Lu3BiO3 (C2/m)

This crystal was derived from La3BiO3 (C2/m; itself a constructed crystal) by replacing La by Lu.

We optimised the atoms and lattice with plane-wave r2SCAN, keeping the symmetry. For comparison we relaxed it with the hybrid HSE06, PBEsol and the machine-learned potential MACE-MPA-0.

Computing times, on virtual CPUs of a shared AMD EPYC server
Method | k-points | One run
r2SCAN | 8×8×8 | 74 s on 6 CPUs
PBEsol | 8×8×8 | 67 s on 4 CPUs
r2SCAN+D3(BJ)-ATM | 8×8×8 | 1.7 min on 2 CPUs
HSE06 | 4×4×4 | 83 s on 4 CPUs
MACE-MPA-0 | n/a | under 1 s on 1 CPU
One run is the wall time to compute the 14-atom cell from scratch, at fixed geometry with those k-points, plus any analysis of its bands, orbitals and charges, which differs between methods. Semilocal runs correct the energies, forces and stresses of HSE06 for a coarse k-mesh, and a single run's time leaves them out.

Spin-orbit coupling is left out of the properties listed below, though the crystal holds Bi. The HSE06 k-mesh is coarse, which can put its gap about 0.05 eV off. The density of states is a broadened average over interpolated bands, and can be 20% or more from the value at the Fermi level itself.

Property | r2SCAN | HSE06 | PBEsol | MACE-MPA-0
Band gap (eV) | 0.29 | 0.52 | 0.00 | n/a
Formation energy (eV/atom) | −2.982 | −2.868 | −2.772 | −2.921
Volume per atom (Å³) | 17.63 | 17.80 | 17.32 | 18.03
Bulk modulus (GPa) | n/a | n/a | n/a | 91
Density of states within 0.4 eV of E_F (states/eV per atom) | n/a | n/a | 0.13 | n/a

At 0 K, r2SCAN finds no imaginary vibration at the zone centre.

{"space_group": "C2/m (No. 12)", "abc_angstrom": [12.821, 3.8, 11.506], "angles": [90, 118.27, 90], "sites": [["O", "4i", 0.0618, 0, 0.1874], ["O", "4i", 0.3109, 0, 0.5927], ["O", "4i", 0.6628, 0, 0.0144], ["Lu", "4i", 0.1221, 0, 0.4411], ["Lu", "4i", 0.871, 0, 0.0962], ["Lu", "4i", 0.6547, 0, 0.2044], ["Bi", "4i", 0.3824, 0, 0.3198]]}